Relaxed surfaces of W3B (Cmcm)

Miller indices refer to the conventional cell with roughly a = 3.1 Å, b = 9.3 Å, c = 7.4 Å. A slab's termination, or an adsorbate's site, needn't be the most stable one. Unless it was free, the lattice is the bulk crystal's, which may come from another functional.

A (010) slab (6 B and 18 W atoms), relaxed in r2SCAN:
24
Lattice="3.1203 0 0 0 7.378 0 0 0 27.4346" pbc="T T F"
W 0 5.533 7.598
W 1.56 0.42 8.102
W 1.56 3.269 8.102
B 0 1.844 9.095
B 1.56 5.533 9.234
W 0 4.058 10.081
W 0 7.009 10.081
W 1.56 1.844 10.875
W 1.56 5.533 11.94
W 0 0.429 12.75
W 0 3.26 12.75
B 1.56 1.844 13.68
B 0 5.533 13.754
W 1.56 4.118 14.685
W 1.56 6.949 14.685
W 0 1.844 15.494
W 0 5.533 16.56
W 1.56 0.369 17.354
W 1.56 3.32 17.354
B 0 1.844 18.2
B 1.56 5.533 18.34
W 0 4.109 19.333
W 0 6.958 19.333
W 1.56 1.844 19.837

A (010) slab with B2 beyond the crystal's formula (14 B and 36 W atoms), relaxed in r2SCAN:
50
Lattice="6.2405 0 0 0 7.378 0 0 0 28.659" pbc="T T F"
B 0 1.844 7.762
B 1.546 5.533 8.036
B 4.695 5.533 8.036
W 0 4.002 8.328
W 0 7.065 8.328
W 3.12 4.083 8.431
W 3.12 6.984 8.431
W 1.588 1.844 9.28
W 4.653 1.844 9.28
W 1.557 5.533 10.35
W 4.684 5.533 10.35
W 0 0.411 11.003
W 0 3.278 11.003
W 3.12 0.408 11.064
W 3.12 3.281 11.064
B 1.55 1.844 11.973
B 4.691 1.844 11.973
B 0 5.533 12.106
B 3.12 5.533 12.116
W 1.553 4.107 13.012
W 4.687 4.107 13.012
W 1.553 6.96 13.012
W 4.687 6.96 13.012
W 0 1.844 13.771
W 3.12 1.844 13.765
W 0 5.533 14.894
W 3.12 5.533 14.888
W 1.567 0.418 15.647
W 4.673 0.418 15.647
W 1.567 3.271 15.647
W 4.673 3.271 15.647
B 0 1.844 16.543
B 3.12 1.844 16.553
B 1.57 5.533 16.686
B 4.67 5.533 16.686
W 0 4.097 17.595
W 0 6.97 17.595
W 3.12 4.1 17.656
W 3.12 6.967 17.656
W 1.563 1.844 18.309
W 4.677 1.844 18.309
W 1.532 5.533 19.379
W 4.708 5.533 19.379
W 0 0.394 20.228
W 0 3.295 20.228
W 3.12 0.313 20.331
W 3.12 3.376 20.331
B 1.575 1.844 20.623
B 4.666 1.844 20.623
B 3.12 5.533 20.897

A (010) slab with W2 beyond the crystal's formula (12 B and 38 W atoms), relaxed in r2SCAN:
50
Lattice="6.2405 0 0 0 7.378 0 0 0 29.669" pbc="T T F"
W 6.24 1.844 7.729
W 0 5.533 8.745
W 3.12 5.533 8.764
W 1.548 0.395 9.174
W 4.691 0.394 9.175
W 1.548 3.294 9.174
W 4.691 3.295 9.175
B -0.001 1.844 10.164
B 3.12 1.844 10.162
B 1.562 5.533 10.442
B 4.678 5.533 10.442
W 0 4.053 11.211
W 3.12 4.066 11.227
W 0 7.014 11.211
W 3.12 7.001 11.227
W 1.562 1.844 11.988
W 4.679 1.844 11.988
W 1.56 5.533 13.05
W 4.679 5.533 13.054
W 3.121 0.427 13.862
W 6.24 0.435 13.868
W 3.121 3.262 13.862
W 6.24 3.254 13.868
B 1.562 1.844 14.809
B 4.679 1.844 14.813
B 3.122 5.533 14.856
B 6.238 5.533 14.86
W 1.561 4.124 15.801
W 4.679 4.116 15.807
W 1.561 6.943 15.801
W 4.679 6.951 15.807
W 0 1.844 16.619
W 3.121 1.844 16.615
W 3.122 5.533 17.681
W 6.239 5.533 17.681
W 4.681 0.377 18.442
W 4.681 3.312 18.442
W 1.56 0.364 18.458
W 1.56 3.325 18.458
B 3.123 1.844 19.227
B 6.239 1.844 19.227
B 1.561 5.533 19.505
B 4.681 5.533 19.507
W 0.012 4.084 20.495
W 3.109 4.083 20.494
W 0.012 6.983 20.495
W 3.109 6.984 20.494
W 1.56 1.844 20.924
W 4.681 1.844 20.905
W 1.561 5.533 21.94

A (010) slab with B4W2 beyond the crystal's formula (12 B and 26 W atoms), relaxed in r2SCAN:
38
Lattice="6.2405 0 0 0 7.378 0 0 0 25.9022" pbc="T T F"
W 5.778 1.844 7.936
B 3.616 1.844 8.146
B 1.771 1.844 8.429
B 3.052 5.533 8.896
B 6.172 5.533 8.966
W 1.506 4.023 9.177
W 4.613 3.997 9.165
W 1.506 7.044 9.177
W 4.613 7.069 9.165
W 0.037 1.844 10.298
W 3.076 1.844 10.283
W 3.103 5.533 11.227
W 6.221 5.533 11.25
W 4.687 0.395 11.94
W 4.687 3.294 11.94
W 1.557 0.382 11.967
W 1.557 3.307 11.967
B 0.009 1.845 12.901
B 3.13 1.845 12.887
B 1.55 5.533 13.016
B 4.672 5.533 13.001
W 3.123 4.071 13.936
W 3.123 6.996 13.935
W 6.234 4.084 13.963
W 6.234 6.983 13.963
W 1.577 1.845 14.676
W 4.7 1.845 14.652
W 1.604 5.534 15.619
W 4.644 5.534 15.604
W 0.067 0.309 16.738
W 3.175 0.334 16.725
W 0.067 3.381 16.737
W 3.175 3.355 16.725
B 4.749 1.845 16.936
B 1.628 1.845 17.006
B 2.909 5.534 17.473
B 1.064 5.534 17.756
W 5.143 5.534 17.967
